Relaxed structures: P63/mmc TaS2(0001) on I4/mmm Mn2Au(103)

7 cells of TaS2(0001) on 3 of Mn2Au(103), with [11-20] along [010]; the film is strained by −0.5% and −2.9% in the plane and +1.6% along its normal. The learned potential PET-MAD placed the film on the substrate, for up to three pairs of terminations. DFT then relaxed up to 6 Å on each side of the interface, with the rest of the substrate held and the rest of the film rigid, and the same atoms of each slab alone.

The interface (18 Au, 36 Mn, 28 S and 14 Ta atoms), relaxed in r2SCAN+rVV10:
96
Lattice="3.3062 0 0 -1.6531 19.5482 0 0 0 35.84" pbc="T T F"
Mn 0 3.882 6.846
Mn 1.653 10.398 6.846
Mn 0 16.914 6.846
Mn 1.653 1.732 6.872
Au 1.653 6.065 6.859
Mn 0 8.248 6.872
Au 0 12.581 6.859
Mn 1.653 14.764 6.872
Au 1.653 19.097 6.859
Mn 0 1.366 8.99
Au 1.653 3.549 9.004
Mn 0 5.732 9.017
Mn 1.653 7.882 8.99
Au 0 10.065 9.004
Mn 1.653 12.248 9.017
Mn 0 14.398 8.99
Au 1.653 16.581 9.004
Mn 0 18.764 9.017
Au 1.653 1.033 11.148
Mn 1.653 5.366 11.135
Au 0 7.549 11.148
Mn 0 11.882 11.135
Au 1.653 14.065 11.148
Mn 1.653 18.398 11.135
Mn 0 3.216 11.161
Mn 1.653 9.732 11.161
Mn 0 16.248 11.161
Mn 0 0.695 13.252
Mn 1.653 2.845 13.29
Au 0.001 5.026 13.278
Mn 1.653 7.207 13.302
Mn 0 9.354 13.293
Au 1.653 11.543 13.271
Mn 0 13.741 13.288
Mn 1.653 15.861 13.325
Au 0.001 18.033 13.263
Mn 1.653 0.334 15.262
Mn 1.653 13.364 15.333
Mn 1.653 4.646 15.409
Mn 0 6.822 15.409
Mn 0 11.149 15.408
Mn 1.653 17.666 15.393
Au 0 2.474 15.483
Au 1.653 8.99 15.476
Au 0 15.522 15.577
Au 0 0.022 17.256
Au 0 12.978 17.353
Mn 0.001 4.3 17.546
Au 1.654 6.401 17.479
Mn 0.001 8.607 17.623
Mn 1.654 10.846 17.593
Mn 0.001 17.459 17.63
Mn 1.653 2.14 17.684
Mn 1.654 15.161 17.808
S 1.654 17.072 19.472
S 1.654 0.467 19.63
S 0.001 3.279 19.743
S 0.001 14.22 19.657
S 1.654 11.448 19.901
S 1.654 6.06 19.971
S 0.001 8.757 19.992
Ta 0.001 18.049 21.125
Ta 1.654 15.262 21.195
Ta 0.001 1.306 21.277
Ta 1.654 4.109 21.439
Ta 0.001 12.466 21.411
Ta 0.001 6.89 21.577
Ta 1.654 9.669 21.577
S 1.654 17.162 22.693
S 1.655 0.307 22.771
S 0.001 14.44 22.816
S 0.001 3.098 22.918
S 1.655 11.632 23.015
S 1.655 5.905 23.085
S 0.001 8.776 23.127
S 1.655 2.301 25.914
S 0.002 5.093 25.914
S 1.655 7.886 25.914
S 0.002 10.679 25.914
S 1.655 13.471 25.914
S 0.002 16.264 25.914
S 1.655 19.056 25.914
Ta -0.001 1.378 27.478
Ta 1.653 4.171 27.478
Ta -0.001 6.964 27.478
Ta 1.653 9.756 27.478
Ta -0.001 12.549 27.478
Ta 1.653 15.341 27.478
Ta -0.001 18.134 27.478
S 1.654 2.301 29.056
S 0.001 5.093 29.056
S 1.654 7.886 29.056
S 0.001 10.678 29.056
S 1.654 13.471 29.056
S 0.001 16.264 29.056
S 1.654 19.056 29.056

The strained slab of P63/mmc TaS2(0001) alone (28 S and 14 Ta atoms), relaxed in r2SCAN+rVV10:
42
Lattice="3.3062 0 0 -1.6531 19.5482 0 0 0 22.4" pbc="T T F"
S 1.644 0.453 6.57
S -0.009 3.245 6.57
S 1.645 6.037 6.57
S -0.008 8.831 6.571
S 1.646 11.623 6.571
S -0.008 14.415 6.57
S 1.645 17.208 6.57
Ta -0.007 1.375 8.148
Ta 1.646 4.168 8.148
Ta -0.006 6.96 8.148
Ta 1.647 9.753 8.148
Ta -0.006 12.546 8.148
Ta 1.647 15.338 8.147
Ta -0.007 18.131 8.147
S 1.648 0.456 9.712
S -0.005 3.249 9.713
S 1.649 6.042 9.713
S -0.004 8.834 9.712
S 1.65 11.628 9.713
S -0.004 14.42 9.712
S 1.648 17.212 9.711
S 1.648 2.317 12.688
S -0.005 5.11 12.688
S 1.648 7.903 12.688
S -0.005 10.695 12.688
S 1.648 13.488 12.688
S -0.005 16.28 12.688
S 1.648 19.073 12.688
Ta -0.008 1.395 14.252
Ta 1.645 4.188 14.252
Ta -0.008 6.98 14.252
Ta 1.645 9.773 14.252
Ta -0.008 12.565 14.252
Ta 1.645 15.358 14.252
Ta -0.008 18.151 14.252
S 1.647 2.317 15.83
S -0.006 5.11 15.83
S 1.647 7.902 15.83
S -0.006 10.695 15.83
S 1.647 13.488 15.83
S -0.006 16.28 15.83
S 1.647 19.073 15.83
